Relaxed structures: Ge/In0.1875Ga0.8125As0.6875Sb0.3125 on GaAs0.8125Sb0.1875(110)

Each layer is strained to the substrate's lattice, and an alloy is one quasirandom cell.

Bulk In0.1875Ga0.8125As0.6875Sb0.3125, strained in its (110) plane (11 As, 13 Ga, 3 In and 5 Sb atoms), relaxed in r2SCAN+rVV10:
32
Lattice="8.1133 0 0 0 11.474 0 0 0 8.4397" pbc="T T T"
Ga 4.157 0.097 1.047
In 8.105 5.691 1.033
Sb 2.103 10.016 0.995
As 2.121 4.205 1.084
As 6.004 4.182 1.075
Ga 4.077 5.619 1.136
As 5.994 9.932 1.093
In 7.997 0.074 1.162
Ga 6.038 8.51 3.115
As 4.08 1.473 3.162
As 8.106 1.606 3.235
Ga 2.066 2.899 3.183
Ga 6.061 2.916 3.199
As 4.166 6.968 3.152
As 7.997 7.063 3.249
In 2.064 8.434 3.2
Ga 8.086 0.164 5.166
Ga 4.088 5.657 5.186
Sb 6.07 10.048 5.241
Ga 4.087 0.212 5.288
As 2.049 4.31 5.252
As 6.066 4.278 5.268
Ga 8.078 5.692 5.286
Sb 2.041 10.144 5.316
Sb 8.101 1.583 7.318
As 8.082 7.155 7.296
Ga 1.951 8.545 7.335
As 4.097 1.494 7.394
Ga 2.16 2.979 7.375
Ga 5.976 3.003 7.366
Sb 4.065 7.062 7.385
Ga 6.135 8.627 7.443

A superlattice of the two layers (22 As, 26 Ga, 64 Ge, 6 In and 10 Sb atoms), relaxed in r2SCAN:
128
Lattice="8.1133 0 0 0 11.474 0 0 0 32.7639" pbc="T T T"
Ge 4.054 0.03 0.929
Ge 2.038 4.353 0.935
Ge 6.095 10.079 0.943
Ge 6.074 4.368 0.963
Ge 0.002 5.76 0.984
Ge 2.018 10.075 0.992
Ge 4.052 5.734 1.116
Ge 0.002 11.466 1.092
Ge 4.057 1.514 2.917
Ge 2.023 2.93 2.942
Ge 0.002 7.276 2.934
Ge 8.112 1.518 2.999
Ge 6.09 2.93 2.951
Ge 4.055 7.278 3.008
Ge 2.036 8.692 3.001
Ge 6.078 8.691 2.971
Ge 4.058 0.068 4.927
Ge 2.03 4.378 4.941
Ge 6.084 4.378 4.944
Ge -0.001 5.802 4.916
Ge 0 0.067 4.976
Ge 4.059 5.8 4.966
Ge 2.028 10.126 4.977
Ge 6.086 10.122 4.968
Ge 4.06 1.52 6.924
Ge 8.112 1.523 6.948
Ge 2.029 2.94 6.946
Ge 6.086 2.942 6.942
Ge 0 7.245 6.917
Ge 2.032 8.665 6.942
Ge 4.058 7.243 6.953
Ge 6.084 8.668 6.955
Ge 0.002 0.067 8.92
Ge 4.058 0.071 8.921
Ge 2.03 4.381 8.948
Ge 6.087 4.379 8.939
Ge 0 5.801 8.91
Ge 4.06 5.801 8.941
Ge 2.029 10.124 8.91
Ge 6.088 10.119 8.946
Ge 0.004 1.5 10.909
Ge 4.057 1.516 10.922
Ge 2.025 2.933 10.95
Ge 6.093 2.923 10.928
Ge 0.008 7.246 10.897
Ge 4.054 7.264 10.912
Ge 2.028 8.68 10.884
Ge 6.092 8.67 10.942
Ge 0.006 0.069 12.901
Ge 4.059 0.071 12.915
Ge 6.079 4.41 12.891
Ge -0.001 5.81 12.893
Ge 4.064 5.809 12.884
Ge 2.042 10.126 12.859
Ge 6.079 10.134 12.933
Ge 2.042 4.39 12.95
Ge 2.065 8.556 14.728
Ge 8.097 1.549 14.849
Ge 6.065 2.907 14.83
Ge 2.07 2.864 14.909
Ge 4.071 7.14 14.93
Ge 8.103 7.256 14.87
Ge 6.05 8.63 14.888
Ge 4.1 1.443 14.959
Ga 4.077 5.633 16.885
In 8.105 5.678 16.932
Sb 2.102 9.985 16.888
Ga 4.17 0.06 17.002
In 7.987 0.08 16.955
As 6.008 4.137 16.963
As 2.117 4.164 17.008
As 5.998 9.882 17.024
As 4.163 6.858 19.005
Ga 6.034 8.407 19.01
As 4.078 1.403 19.113
As 8.106 1.526 19.107
Ga 2.068 2.829 19.101
Ga 6.058 2.845 19.098
In 2.059 8.334 19.064
As 7.991 6.968 19.191
Ga 8.085 0.082 21.039
Ga 4.083 5.58 21.068
Sb 6.066 9.97 21.12
Ga 4.087 0.136 21.215
As 2.044 4.237 21.159
As 6.063 4.202 21.168
Ga 8.073 5.613 21.219
Sb 2.043 10.06 21.183
Sb 8.099 1.488 23.207
As 8.081 7.082 23.214
Ga 1.946 8.476 23.22
As 4.092 1.415 23.307
Ga 2.152 2.895 23.264
Ga 5.977 2.917 23.26
Sb 4.063 6.995 23.263
Ga 6.137 8.555 23.323
Sb 2.103 9.929 25.339
Ga 4.153 0.014 25.381
As 2.118 4.133 25.396
As 6.005 4.114 25.398
In 8.107 5.624 25.389
As 5.994 9.86 25.404
Ga 4.073 5.547 25.455
In 8.001 11.47 25.51
Ga 6.029 8.436 27.415
As 4.078 1.395 27.479
Ga 2.068 2.824 27.478
Ga 6.054 2.848 27.515
As 4.164 6.886 27.482
As 8.104 1.539 27.581
As 7.992 7.003 27.6
In 2.067 8.364 27.566
Ga 8.083 0.086 29.507
As 2.038 4.234 29.524
Ga 4.082 5.578 29.526
Sb 6.074 9.965 29.532
Ga 4.084 0.131 29.598
As 6.071 4.189 29.593
Ga 8.08 5.616 29.623
Sb 2.032 10.063 29.7
As 4.062 1.485 31.66
Sb 8.104 1.481 31.7
Ga 2.12 2.985 31.668
Ga 5.99 2.978 31.731
Sb 4.051 7.12 31.662
As 8.11 7.078 31.663
Ga 1.915 8.599 31.841
Ga 6.189 8.602 31.767
